Relaxed surfaces of Mn2FeNbO6 (R3)

Miller indices refer to the conventional cell with roughly a = 5.3 Å, c = 14.1 Å. A slab's termination, or an adsorbate's site, needn't be the most stable one. Unless it was free, the lattice is the bulk crystal's, which may come from another functional.

A (0001) slab (2 Fe, 4 Mn, 2 Nb and 12 O atoms), relaxed in r2SCAN with the first 11 atoms held:
20
Lattice="5.2206 0 0 -2.6103 4.5212 0 0 0 23.4273" pbc="T T F"
Mn 0 3.014 6.722
O 3.588 0.135 7.003
O 0.933 1.346 7.003
O 3.309 3.04 7.003
Nb 2.61 1.507 7.814
Mn 0 0 8.565
O 1.926 0.093 9.282
O 4.178 1.622 9.282
O 1.728 2.807 9.282
Fe 0 3.014 10.103
Mn 2.61 1.507 10.824
O 0.672 1.553 11.7
O -1.602 3.163 11.7
O 0.93 4.327 11.7
Nb 0 0 12.722
Mn 0 3.014 13.004
O -0.768 1.452 13.92
O 1.737 3.13 13.92
O -0.969 4.46 13.92
Fe 2.61 1.507 14.256

A (0001) slab (2 Fe, 4 Mn, 2 Nb and 12 O atoms, net moment 0.1 μB), relaxed in r2SCAN with the first 11 atoms held:
20
Lattice="5.2206 0 0 -2.6103 4.5212 0 0 0 23.4273" pbc="T T F"
Fe 2.61 1.507 6.71
O -0.772 1.445 7.049
O 1.745 3.13 7.049
O -0.973 4.467 7.049
Mn 0 3.014 7.949
Nb 0 0 8.255
O 0.678 1.55 9.277
O -1.607 3.159 9.277
O 0.929 4.333 9.277
Mn 2.61 1.507 10.103
Fe 0 3.014 10.824
O 1.901 0.079 11.655
O 4.202 1.607 11.655
O 1.728 2.836 11.655
Mn 0 0 12.542
Nb 2.61 1.507 13.079
O 3.58 0.144 13.944
O 0.946 1.349 13.944
O 3.306 3.028 13.944
Mn 0 3.014 14.201

A (0001) slab with CO added as an adsorbate (1 C, 2 Fe, 4 Mn, 2 Nb and 13 O atoms), relaxed in r2SCAN with the first 11 atoms held:
22
Lattice="5.2206 0 0 -2.6103 4.5212 0 0 0 23.4273" pbc="T T F"
Mn 0 3.014 6.722
O 3.588 0.135 7.003
O 0.933 1.346 7.003
O 3.309 3.04 7.003
Nb 2.61 1.507 7.814
Mn 0 0 8.565
O 1.926 0.093 9.282
O 4.178 1.622 9.282
O 1.728 2.807 9.282
Fe 0 3.014 10.103
Mn 2.61 1.507 10.824
O 0.983 4.329 11.605
O -1.579 3.116 11.748
O 0.649 1.563 11.767
Nb 2.54 4.517 12.756
Mn -0.076 2.972 12.983
O 4.305 1.282 13.95
O 1.629 3.014 13.871
O -0.985 4.366 13.879
Fe 2.517 1.501 14.562
C 2.348 1.397 16.488
O 2.258 1.323 17.621

A (0001) slab (2 Fe, 4 Mn, 2 Nb and 12 O atoms), relaxed in r2SCAN with the first 11 atoms held:
20
Lattice="5.2206 0 0 -2.6103 4.5212 0 0 0 23.4273" pbc="T T F"
Mn 0 3.014 6.722
O 3.588 0.135 7.003
O 0.933 1.346 7.003
O 3.309 3.04 7.003
Nb 2.61 1.507 7.814
Mn 0 0 8.565
O 1.926 0.093 9.282
O 4.178 1.622 9.282
O 1.728 2.807 9.282
Fe 0 3.014 10.103
Mn 2.61 1.507 10.824
O 1.004 4.336 11.589
O -1.552 3.118 11.74
O 0.67 1.556 11.775
Nb 2.533 4.486 12.74
Mn -0.06 2.944 13
O 1.654 3.039 13.872
O -0.977 4.308 13.922
O 4.392 1.276 13.979
Fe 2.54 1.412 14.235

A (0001) slab (2 Fe, 4 Mn, 2 Nb and 12 O atoms), relaxed in HSE06+D4 with the first 11 atoms held:
20
Lattice="5.2206 0 0 -2.6103 4.5212 0 0 0 23.4273" pbc="T T F"
Mn 0 3.014 6.722
O 3.588 0.135 7.003
O 0.933 1.346 7.003
O 3.309 3.04 7.003
Nb 2.61 1.507 7.814
Mn 0 0 8.565
O 1.926 0.093 9.282
O 4.178 1.622 9.282
O 1.728 2.807 9.282
Fe 0 3.014 10.103
Mn 2.61 1.507 10.824
O 1.027 4.312 11.586
O -1.536 3.141 11.734
O 0.645 1.557 11.777
Nb 2.538 4.485 12.725
Mn -0.06 2.95 12.985
O 1.656 3.054 13.845
O -0.986 4.307 13.898
O 4.409 1.26 13.955
Fe 2.544 1.417 14.23

A (0001) slab with CO added as an adsorbate (1 C, 2 Fe, 4 Mn, 2 Nb and 13 O atoms), relaxed in HSE06+D4 with the first 11 atoms held:
22
Lattice="5.2206 0 0 -2.6103 4.5212 0 0 0 23.4273" pbc="T T F"
Mn 0 3.014 6.722
O 3.588 0.135 7.003
O 0.933 1.346 7.003
O 3.309 3.04 7.003
Nb 2.61 1.507 7.814
Mn 0 0 8.565
O 1.926 0.093 9.282
O 4.178 1.622 9.282
O 1.728 2.807 9.282
Fe 0 3.014 10.103
Mn 2.61 1.507 10.824
O 1.009 4.306 11.595
O -1.567 3.137 11.746
O 0.621 1.564 11.771
Nb 2.539 4.516 12.734
Mn -0.082 2.98 12.974
O 4.338 1.263 13.943
O 1.622 3.043 13.851
O -1.004 4.357 13.867
Fe 2.526 1.508 14.484
C 2.333 1.389 16.469
O 2.228 1.305 17.589

A (0001) slab (8 Fe, 16 Mn, 8 Nb and 48 O atoms, net moment 1.1 μB), relaxed in r2SCAN+rVV10+U with the first 40 atoms held:
80
Lattice="5.2525 0 0 0 9.0976 0 0 0 32.585" pbc="T T F"
Mn 0 3.033 12.024
Mn 2.626 7.581 12.024
O 3.656 0.184 12.743
O 0.958 1.291 12.743
O 3.265 3.074 12.743
O 1.03 4.733 12.743
O 3.584 5.84 12.743
O 0.639 7.623 12.743
Nb 2.626 1.516 13.651
Nb 0 6.065 13.651
Mn 0 0 14.423
Mn 2.626 4.549 14.423
O 1.98 0.084 15.046
O 4.189 1.673 15.046
O 1.709 2.792 15.046
O 4.606 4.633 15.046
O 1.563 6.221 15.046
O 4.335 7.341 15.046
Fe 0 3.033 15.926
Fe 2.626 7.581 15.926
Mn 2.626 1.516 16.659
Mn 0 6.065 16.659
O 0.639 1.558 17.378
O 3.656 3.216 17.378
O 0.958 4.323 17.378
O 3.265 6.107 17.378
O 1.03 7.765 17.378
O 3.584 8.872 17.378
Nb 0 0 18.285
Nb 2.626 4.549 18.285
Mn 0 3.033 19.057
Mn 2.626 7.581 19.057
O 1.563 0.156 19.681
O 4.335 1.276 19.681
O 1.98 3.117 19.681
O 4.189 4.705 19.681
O 1.709 5.824 19.681
O 4.606 7.666 19.681
Fe 2.626 1.516 20.561
Fe 0 6.065 20.561
Mn 2.632 4.489 7.881
O 0.683 4.502 8.081
O 3.608 6.158 8.122
O 3.325 9.044 8.101
Mn 0.028 9.072 8.149
O 1.037 1.661 8.246
O 3.576 2.794 8.216
O 0.989 7.367 8.151
Nb 0.021 3.053 9.045
Nb 2.66 7.523 8.973
Mn 2.648 1.477 9.494
Mn 0.021 6.053 9.591
O 4.483 1.538 10.397
O 1.569 3.164 10.433
O 4.347 4.321 10.423
O 1.972 6.146 10.438
O 4.244 7.724 10.393
O 1.737 8.963 10.378
Fe 2.627 4.546 11.316
Fe 0.005 9.094 11.318
Mn 0.015 0.046 21.277
Mn 2.601 4.503 21.318
O 0.998 7.392 21.952
O 3.287 9.059 21.988
O 1.035 1.717 22.091
O 3.571 2.768 22.078
O 3.676 6.179 22.101
O 0.619 4.641 22.155
Nb 2.585 7.608 23.04
Nb 5.212 2.997 23.248
Mn 5.179 6.019 23.385
Mn 2.607 1.54 23.468
O 4.415 1.539 24.311
O 4.349 4.363 24.334
O 1.615 6.242 24.257
O 4.237 7.399 24.275
O 1.894 8.967 24.3
O 1.529 3.032 24.401
Fe 0.019 8.967 24.63
Fe 2.51 4.623 24.679

A (0001) slab (8 Fe, 16 Mn, 8 Nb and 48 O atoms, net moment 1.2 μB), relaxed in r2SCAN+rVV10+U with the first 40 atoms held:
80
Lattice="5.2525 0 0 0 9.0976 0 0 0 32.585" pbc="T T F"
Mn 0 3.033 12.024
Mn 2.626 7.581 12.024
O 3.656 0.184 12.743
O 0.958 1.291 12.743
O 3.265 3.074 12.743
O 1.03 4.733 12.743
O 3.584 5.84 12.743
O 0.639 7.623 12.743
Nb 2.626 1.516 13.651
Nb 0 6.065 13.651
Mn 0 0 14.423
Mn 2.626 4.549 14.423
O 1.98 0.084 15.046
O 4.189 1.673 15.046
O 1.709 2.792 15.046
O 4.606 4.633 15.046
O 1.563 6.221 15.046
O 4.335 7.341 15.046
Fe 0 3.033 15.926
Fe 2.626 7.581 15.926
Mn 2.626 1.516 16.659
Mn 0 6.065 16.659
O 0.639 1.558 17.378
O 3.656 3.216 17.378
O 0.958 4.323 17.378
O 3.265 6.107 17.378
O 1.03 7.765 17.378
O 3.584 8.872 17.378
Nb 0 0 18.285
Nb 2.626 4.549 18.285
Mn 0 3.033 19.057
Mn 2.626 7.581 19.057
O 1.563 0.156 19.681
O 4.335 1.276 19.681
O 1.98 3.117 19.681
O 4.189 4.705 19.681
O 1.709 5.824 19.681
O 4.606 7.666 19.681
Fe 2.626 1.516 20.561
Fe 0 6.065 20.561
Mn 2.662 4.59 7.737
O 3.644 2.932 8.071
O 0.746 4.577 8.114
O 3.611 6.256 8.105
O 0.975 7.424 8.139
O 1.045 1.717 8.239
O 3.28 0.084 8.254
Mn 0.005 0.03 8.374
Nb 0.007 3.113 8.996
Nb 2.618 7.565 9.004
Mn 2.624 1.554 9.5
Mn 0.014 6.093 9.589
O 4.486 1.583 10.365
O 1.647 3.1 10.423
O 4.392 4.333 10.431
O 1.982 6.136 10.423
O 4.219 7.746 10.412
O 1.643 8.91 10.394
Fe 2.645 4.543 11.304
Fe 5.233 0.015 11.351
Mn 0.015 0.046 21.279
Mn 2.602 4.5 21.321
O 0.998 7.392 21.952
O 3.287 9.059 21.989
O 1.035 1.718 22.08
O 3.571 2.768 22.077
O 3.676 6.179 22.099
O 0.62 4.642 22.151
Nb 2.585 7.606 23.04
Nb 5.217 2.991 23.244
Mn 5.179 6.015 23.383
Mn 2.613 1.536 23.473
O 4.429 1.534 24.31
O 4.353 4.359 24.331
O 1.615 6.241 24.256
O 4.236 7.393 24.276
O 1.895 8.965 24.302
O 1.534 3.033 24.395
Fe 0.02 8.958 24.633
Fe 2.515 4.624 24.675

A (11-23) slab (10 Fe, 20 Mn, 10 Nb and 60 O atoms), relaxed in r2SCAN+rVV10+U with the first 40 atoms held:
100
Lattice="9.0976 0 0 -3.0325 10.6537 0 0 0 26.8281" pbc="T T F"
O 4.705 0.645 11.351
O 3.189 5.972 11.351
O 1.276 0.717 11.478
Mn 0 2.573 11.481
O -0.241 6.044 11.478
Mn -1.516 7.9 11.481
O 7.666 0.851 11.714
O 4.59 3.513 11.683
O 6.149 6.178 11.714
O 3.074 8.84 11.683
Fe 6.065 1.935 11.842
Fe 4.549 7.262 11.842
O 1.7 3.706 12.022
O 7.356 3.67 11.96
O 0.184 9.032 12.022
O 5.84 8.997 11.96
Mn 3.033 0.627 12.583
Mn 1.516 5.954 12.583
Nb 7.581 5.283 12.964
Nb 6.065 10.609 12.964
O 0.156 1.94 13.636
O -1.36 7.267 13.636
O 5.824 2.012 13.763
Mn 4.549 3.868 13.766
O 4.308 7.339 13.763
Mn 3.033 9.194 13.766
O 3.117 2.146 13.999
O 0.042 4.808 13.968
O 1.6 7.473 13.999
O -1.475 10.135 13.968
Fe 1.516 3.23 14.127
Fe 0 8.557 14.127
O 2.807 4.965 14.245
O 1.291 10.292 14.245
O 6.249 5 14.307
O 4.733 10.327 14.307
Mn 7.581 1.922 14.868
Mn 6.065 7.249 14.868
Nb 4.549 1.25 15.249
Nb 3.033 6.577 15.249
O 7.641 2.539 6.904
O 6.124 7.865 6.904
Nb 7.698 2.848 8.585
Nb 6.181 8.175 8.585
O -1.337 4.712 9.064
O -2.853 10.039 9.064
Mn 4.548 1.071 9.335
O 4.207 4.908 9.294
Mn 3.032 6.398 9.335
O 2.691 10.235 9.294
O 0.146 2.118 9.402
O 1.685 5.035 9.408
O -1.37 7.445 9.402
O 0.169 10.361 9.408
O 6.066 2.326 9.521
O 4.549 7.653 9.521
Fe 1.53 0.692 9.622
O 3.006 2.268 9.619
Fe 0.014 6.019 9.622
O 1.489 7.595 9.619
Mn 5.994 4.71 10.287
Mn 4.478 10.037 10.288
Nb 3.035 3.898 10.619
Nb 1.519 9.225 10.619
O 4.645 3.234 15.923
O 3.129 8.561 15.924
O 1.312 3.323 16.076
Mn 0 5.073 16.067
O -0.205 8.65 16.076
Mn -1.516 10.4 16.067
O 6.109 0.775 16.246
O 4.593 6.102 16.246
O 7.705 3.411 16.255
O 6.189 8.738 16.255
Fe 6.094 4.467 16.383
Fe 4.578 9.794 16.383
O -0.181 0.894 16.501
O 3.189 0.93 16.486
O -1.697 6.221 16.501
O 1.673 6.257 16.486
Mn 3.072 3.507 17.277
Mn 1.555 8.834 17.278
Nb 0.134 2.441 17.58
Nb -1.382 7.768 17.58
O 5.763 4.45 18.243
O 4.246 9.777 18.243
O 0.046 4.361 18.346
O -1.47 9.688 18.346
Mn 6.186 0.809 18.409
Mn 4.67 6.136 18.409
Fe 2.932 0.49 18.525
O 1.717 2.055 18.484
Fe 1.415 5.817 18.525
O 0.201 7.382 18.484
O 3.083 5.027 18.639
O 1.567 10.354 18.639
O 7.75 2.051 18.797
O 6.234 7.378 18.797
Mn 7.372 4.035 19.122
Mn 5.856 9.362 19.121

A (2-1-13) slab (10 Fe, 20 Mn, 10 Nb and 60 O atoms), relaxed in r2SCAN+rVV10+U with the first 34 atoms held:
100
Lattice="9.0976 0 0 -3.0325 10.6537 0 0 0 25.8431" pbc="T T F"
Mn 1.516 0.775 10.857
O 4.733 4.133 10.925
O 1.291 4.168 10.862
Mn 0 6.102 10.857
O -0.225 9.495 10.862
O 3.216 9.46 10.925
Fe 4.549 2.083 11.598
Fe 3.033 7.41 11.598
Mn 7.581 2.72 11.96
Mn 6.065 8.047 11.96
O 7.738 0.546 12.525
O 6.221 5.873 12.525
O 4.308 0.475 12.652
O 2.792 5.801 12.652
Nb 1.516 4.135 12.762
Nb 0 9.462 12.762
O 1.6 0.341 12.887
O 3.074 3.031 12.87
O 0.084 5.668 12.887
O 1.558 8.357 12.87
O 5.84 2.874 13.147
Mn 4.549 4.807 13.142
O 4.323 8.2 13.147
Mn 3.033 10.134 13.142
O 0.184 2.838 13.21
O -1.332 8.165 13.21
Fe 0 0.788 13.883
Fe -1.516 6.115 13.883
Mn 3.033 1.426 14.245
Mn 1.516 6.753 14.245
O 1.673 4.579 14.81
O 0.156 9.905 14.81
O 7.341 4.507 14.936
O 5.824 9.833 14.936
Mn 7.525 5.014 7.714
Mn 6.008 10.34 7.714
O 1.78 0.383 7.911
O 0.264 5.71 7.91
O 7.604 3.088 8.032
O 6.089 8.414 8.031
O 4.752 0.596 8.067
O 4.597 3.021 8.134
O 3.236 5.923 8.068
O 3.082 8.348 8.133
Mn 6.131 1.911 8.349
O 1.964 3.16 8.335
Mn 4.615 7.238 8.349
O 0.449 8.488 8.335
Nb 3.105 1.637 8.365
Nb 1.59 6.964 8.366
O 7.39 0.386 8.587
O 5.875 5.713 8.587
Fe 0.126 3.279 9.205
Fe -1.389 8.605 9.205
Mn 3.389 4.346 9.313
Mn 1.874 9.674 9.312
O 3.221 1.619 10.253
O 1.705 6.947 10.254
Nb 7.615 0.149 10.496
O -0.22 1.73 10.486
Nb 6.098 5.476 10.495
O -1.736 7.058 10.485
O 6.118 1.643 10.592
O 7.614 4.362 10.577
O 4.602 6.969 10.592
O 6.098 9.689 10.577
Nb 6.034 2.895 15.008
Nb 4.517 8.221 15.008
O 4.633 4.389 15.186
O 3.117 9.716 15.186
O 7.627 1.806 15.258
O 6.111 7.132 15.258
O 1.302 1.549 15.402
O 4.708 1.594 15.399
Mn -0.001 3.52 15.351
O -0.215 6.876 15.402
O 3.192 6.921 15.399
Mn -1.517 8.847 15.351
Fe 3.035 4.73 16.303
Fe 1.519 10.058 16.303
Mn 7.437 0.219 16.631
Mn 5.92 5.545 16.631
Nb 1.51 1.598 17.229
O 5.98 3.234 17.226
Nb -0.007 6.925 17.228
O 4.463 8.561 17.226
O 2.99 3.064 17.292
O 1.474 8.391 17.29
O 3.132 0.594 17.529
Mn 4.55 1.931 17.503
O 0.302 3.069 17.533
O 1.615 5.922 17.529
Mn 3.033 7.258 17.503
O -1.214 8.396 17.533
O 5.688 0.472 17.573
O 4.171 5.8 17.573
O 0.206 0.314 17.807
O -1.311 5.641 17.806
Fe 7.688 3.706 17.924
Fe 6.171 9.033 17.925

A (11-20) slab (8 Fe, 16 Mn, 8 Nb and 48 O atoms), relaxed in r2SCAN+rVV10+U with the first 32 atoms held:
80
Lattice="9.0976 0 0 -3.0325 9.2689 0 0 0 24.7513" pbc="T T F"
O 6.149 3.002 10.433
O 0.084 7.637 10.433
Nb 7.581 1.607 11.079
Mn 1.516 2.379 11.079
Fe 4.549 3.882 11.079
Mn 7.581 4.615 11.079
Nb 1.516 6.242 11.079
Mn 4.549 7.013 11.079
Fe -1.516 8.517 11.079
Mn 1.516 9.25 11.079
O 0.042 0.699 11.718
O 3.074 5.334 11.718
O 2.807 0.699 12.037
O 5.84 5.334 12.037
O 6.249 0.699 12.109
O 0.184 5.334 12.109
O 7.738 3.002 12.642
O 1.673 7.637 12.642
O 4.308 3.002 12.788
O -1.757 7.637 12.788
O 1.6 3.002 13.059
O 4.633 7.637 13.059
Nb 3.033 1.607 13.705
Mn 6.065 2.379 13.705
Fe 0 3.882 13.705
Mn 3.033 4.615 13.705
Nb 6.065 6.242 13.705
Mn 0 7.013 13.705
Fe 3.033 8.517 13.705
Mn 6.065 9.25 13.705
O 4.59 0.699 14.345
O -1.475 5.334 14.345
O 8.236 2.459 7.587
O 4.589 2.74 7.628
O 2.171 7.093 7.587
O -1.476 7.374 7.628
O 1.916 3.291 7.861
O 4.948 7.926 7.861
Mn -0.148 0.594 8.177
Mn 2.885 5.228 8.177
Mn 6.433 3.016 8.324
Mn 0.368 7.65 8.324
Nb 3.193 1.939 8.517
Fe 0.08 3.77 8.508
Nb 6.226 6.573 8.517
Fe 3.112 8.404 8.508
O 4.363 0.293 8.771
O 7.396 4.927 8.771
O 1.627 0.76 9.217
O 4.66 5.395 9.217
O 7.263 0.668 9.47
O 1.198 5.303 9.47
O 3.311 2.777 10.184
O -0.215 3.011 10.248
O 6.344 7.411 10.184
O 2.817 7.645 10.248
O 1.658 0.691 14.646
O 7.346 0.662 14.562
O 1.281 5.296 14.562
O 4.691 5.325 14.646
O 3.209 2.985 15.312
O 6.241 7.62 15.312
O -0.229 3.058 15.53
O 2.803 7.693 15.53
O 6.199 2.988 15.753
O 0.134 7.622 15.753
Nb 7.534 1.484 16.229
Fe 4.621 4.095 16.236
Nb 1.469 6.119 16.229
Fe -1.444 8.73 16.236
Mn 4.524 0.106 16.399
Mn 1.553 2.273 16.4
Mn -1.541 4.74 16.399
Mn 4.585 6.908 16.4
O 0.038 0.742 16.892
O 3.07 5.376 16.892
O 2.732 0.66 17.101
O 5.764 5.294 17.101
O 6.275 0.698 17.265
O 0.21 5.332 17.265

A (11-20) slab (12 Fe, 24 Mn, 12 Nb and 72 O atoms), relaxed in r2SCAN+rVV10+U with the first 48 atoms held:
120
Lattice="9.0976 0 0 -3.0325 9.2689 0 0 0 30.0038" pbc="T T F"
O 2.807 0.699 12.037
O 5.84 5.334 12.037
O 6.249 0.699 12.109
O 0.184 5.334 12.109
O 7.738 3.002 12.642
O 1.673 7.637 12.642
O 4.308 3.002 12.788
O -1.757 7.637 12.788
O 1.6 3.002 13.059
O 4.633 7.637 13.059
Nb 3.033 1.607 13.705
Mn 6.065 2.379 13.705
Fe 0 3.882 13.705
Mn 3.033 4.615 13.705
Nb 6.065 6.242 13.705
Mn 0 7.013 13.705
Fe 3.033 8.517 13.705
Mn 6.065 9.25 13.705
O 4.59 0.699 14.345
O -1.475 5.334 14.345
O 1.7 0.699 14.735
O 7.356 0.699 14.663
O 1.291 5.334 14.663
O 4.733 5.334 14.735
O 3.189 3.002 15.269
O 6.221 7.637 15.269
O -0.241 3.002 15.415
O 2.792 7.637 15.415
O 6.149 3.002 15.686
O 0.084 7.637 15.686
Nb 7.581 1.607 16.332
Mn 1.516 2.379 16.332
Fe 4.549 3.882 16.332
Mn 7.581 4.615 16.332
Nb 1.516 6.242 16.332
Mn 4.549 7.013 16.332
Fe -1.516 8.517 16.332
Mn 1.516 9.25 16.332
O 0.042 0.699 16.971
O 3.074 5.334 16.971
O 2.807 0.699 17.289
O 5.84 5.334 17.289
O 6.249 0.699 17.361
O 0.184 5.334 17.361
O 7.738 3.002 17.895
O 1.673 7.637 17.895
O 4.308 3.002 18.041
O -1.757 7.637 18.041
O 8.29 2.455 7.574
O 2.225 7.089 7.574
O 4.627 2.773 7.659
O -1.438 7.408 7.659
O 1.956 3.299 7.885
O 4.989 7.933 7.885
Mn -0.104 0.604 8.216
Mn 2.929 5.239 8.216
Mn 6.488 3.002 8.304
Mn 0.422 7.636 8.304
Fe 0.12 3.763 8.51
Fe 3.152 8.398 8.51
Nb 3.24 1.972 8.558
Nb 6.272 6.607 8.558
O 4.387 0.3 8.765
O 7.419 4.934 8.765
O 1.662 0.774 9.285
O 4.694 5.409 9.285
O 7.245 0.698 9.443
O 1.18 5.333 9.443
O 3.364 2.79 10.221
O -0.192 3.003 10.241
O 6.397 7.425 10.221
O 2.841 7.637 10.241
O 6.193 3.034 10.428
O 0.128 7.669 10.428
Mn 4.577 0.003 10.983
Mn -1.488 4.637 10.983
Nb 7.552 1.606 11.075
Mn 1.508 2.313 11.104
Fe 4.628 3.971 11.085
Nb 1.487 6.24 11.075
Mn 4.541 6.948 11.104
Fe -1.437 8.606 11.085
O 0.05 0.673 11.682
O 3.082 5.307 11.682
O 1.579 2.987 18.331
O 4.612 7.621 18.331
Mn 3.008 4.578 18.903
Mn 6.04 9.212 18.903
Nb 3.054 1.623 18.956
Mn 6.063 2.382 18.964
Fe -0.04 3.819 19.046
Nb 6.087 6.257 18.956
Mn -0.003 7.017 18.964
Fe 2.993 8.453 19.046
O 4.58 0.677 19.604
O -1.485 5.312 19.604
O 7.333 0.63 19.827
O 1.268 5.265 19.827
O 1.65 0.682 19.874
O 4.683 5.317 19.874
O 3.208 2.967 20.566
O 6.24 7.601 20.565
O -0.241 3.031 20.833
O 2.791 7.665 20.833
O 6.196 2.969 21.008
O 0.131 7.603 21.008
Nb 7.517 1.448 21.495
Fe 4.612 4.091 21.458
Nb 1.452 6.083 21.495
Fe -1.453 8.725 21.458
Mn 4.502 0.096 21.675
Mn 1.552 2.245 21.657
Mn 7.534 4.731 21.675
Mn 4.584 6.879 21.657
O 0.023 0.706 22.145
O 3.055 5.341 22.145
O 2.712 0.646 22.357
O 5.745 5.281 22.357
O 6.256 0.677 22.536
O 0.19 5.311 22.537

A (2-1-13) slab (16 Fe, 32 Mn, 16 Nb and 96 O atoms), relaxed in r2SCAN+rVV10+U with the first 60 atoms held:
160
Lattice="9.0976 0 0 -3.0325 10.6537 0 0 0 32.6978" pbc="T T F"
O 5.84 2.874 13.147
Mn 4.549 4.807 13.142
O 4.323 8.2 13.147
Mn 3.033 10.134 13.142
O 0.184 2.838 13.21
O -1.332 8.165 13.21
Fe 0 0.788 13.883
Fe -1.516 6.115 13.883
Mn 3.033 1.426 14.245
Mn 1.516 6.753 14.245
O 1.673 4.579 14.81
O 0.156 9.905 14.81
O 7.341 4.507 14.936
O 5.824 9.833 14.936
Nb 6.065 2.841 15.047
Nb 4.549 8.168 15.047
O 7.623 1.736 15.155
O 4.633 4.373 15.172
O 6.107 7.063 15.155
O 3.117 9.7 15.172
O 1.291 1.579 15.432
Mn 0 3.512 15.427
O -0.225 6.906 15.432
Mn -1.516 8.839 15.427
O 4.733 1.543 15.495
O 3.216 6.87 15.495
Fe 3.033 4.82 16.168
Fe 1.516 10.147 16.168
Mn 7.581 0.131 16.53
Mn 6.065 5.458 16.53
O 6.221 3.284 17.094
O 4.705 8.611 17.094
O 2.792 3.212 17.221
O 1.276 8.539 17.221
Nb 1.516 1.546 17.331
Nb 0 6.873 17.331
O 3.074 0.441 17.44
O 1.558 5.768 17.44
O 0.084 3.078 17.457
O -1.432 8.405 17.457
O 5.84 0.284 17.717
Mn 4.549 2.217 17.712
O 4.323 5.611 17.717
Mn 3.033 7.544 17.712
O 0.184 0.248 17.78
O -1.332 5.575 17.78
Fe 7.581 3.525 18.453
Fe 6.065 8.852 18.453
Mn 1.516 4.163 18.814
Mn 0 9.49 18.814
O 1.673 1.989 19.379
O 0.156 7.316 19.379
O 7.341 1.917 19.506
O 5.824 7.244 19.506
Nb 6.065 0.251 19.616
Nb 4.549 5.578 19.616
O 4.633 1.783 19.742
O 6.107 4.473 19.725
O 3.117 7.11 19.742
O 4.59 9.8 19.725
Mn 7.445 4.97 7.767
Mn 5.929 10.296 7.768
O 1.721 0.275 8.043
O 7.535 3.031 7.993
O 0.205 5.602 8.042
O 6.019 8.357 7.993
O 4.679 0.543 8.064
O 3.163 5.869 8.064
O 4.533 2.959 8.161
O 3.017 8.286 8.161
Mn 6.066 1.861 8.329
O 1.916 3.085 8.3
Mn 4.55 7.187 8.329
O 0.4 8.412 8.3
Nb 3.043 1.557 8.446
Nb 1.527 6.884 8.446
O 7.311 0.351 8.605
O 5.795 5.677 8.605
Fe 0.087 3.196 9.11
Fe -1.429 8.523 9.111
Mn 3.354 4.285 9.274
Mn 1.839 9.612 9.273
O 3.147 1.595 10.322
O 1.63 6.922 10.322
Nb 7.537 0.174 10.528
O -0.244 1.716 10.464
O 7.561 4.369 10.532
Nb 6.02 5.501 10.528
O -1.76 7.043 10.464
O 6.045 9.696 10.532
O 6.095 1.65 10.586
O 4.579 6.976 10.586
O 1.307 4.163 10.84
O -0.21 9.49 10.84
Mn 1.426 0.619 10.908
O 4.672 4.124 10.909
Mn -0.09 5.946 10.908
O 3.156 9.451 10.908
Fe 4.558 2.123 11.623
Fe 3.042 7.449 11.623
Mn 7.616 2.786 11.896
Mn 6.1 8.113 11.896
O 7.703 0.546 12.56
O 6.187 5.873 12.56
O 4.302 0.481 12.678
Nb 1.542 4.119 12.677
O 2.786 5.808 12.678
Nb 0.026 9.445 12.677
O 1.588 0.31 12.918
O 3.092 3.012 12.881
O 0.072 5.637 12.918
O 1.576 8.338 12.881
Mn -0.017 0.942 19.983
O -0.199 4.351 19.995
Mn -1.533 6.269 19.983
O -1.715 9.678 19.995
O 3.209 4.288 20.102
O 1.693 9.615 20.102
Fe 3.006 2.247 20.721
Fe 1.49 7.574 20.721
Mn 6.103 2.831 21.041
Mn 4.587 8.158 21.041
O 6.264 0.681 21.739
O 4.748 6.008 21.739
O 2.76 0.713 21.891
Nb -0.044 4.38 21.871
O 1.244 6.04 21.891
Nb -1.561 9.706 21.871
O 0.083 0.539 22.031
O -1.434 5.866 22.03
O 1.57 3.313 22.102
O 0.054 8.64 22.102
O 4.38 2.997 22.244
O 7.737 3.084 22.246
Mn 3.024 5.009 22.235
O 2.864 8.324 22.244
O 6.221 8.411 22.246
Mn 1.507 10.336 22.235
Fe 7.601 0.846 23.204
Fe 6.085 6.173 23.203
Mn 1.412 1.711 23.474
Mn -0.104 7.038 23.474
Nb 4.572 3.055 24.068
O -0.076 4.692 24.087
Nb 3.056 8.381 24.068
O -1.592 10.019 24.087
O 6.042 4.516 24.197
O 4.526 9.842 24.197
O -0.34 1.936 24.419
O 6.196 2.044 24.383
Mn 7.605 3.385 24.37
O 3.338 4.514 24.364
O -1.857 7.262 24.419
O 4.68 7.37 24.383
Mn 6.089 8.711 24.37
O 1.822 9.841 24.364
O 3.277 1.776 24.676
O 1.761 7.103 24.676
Fe 1.634 5.17 24.789
Fe 0.118 10.497 24.789
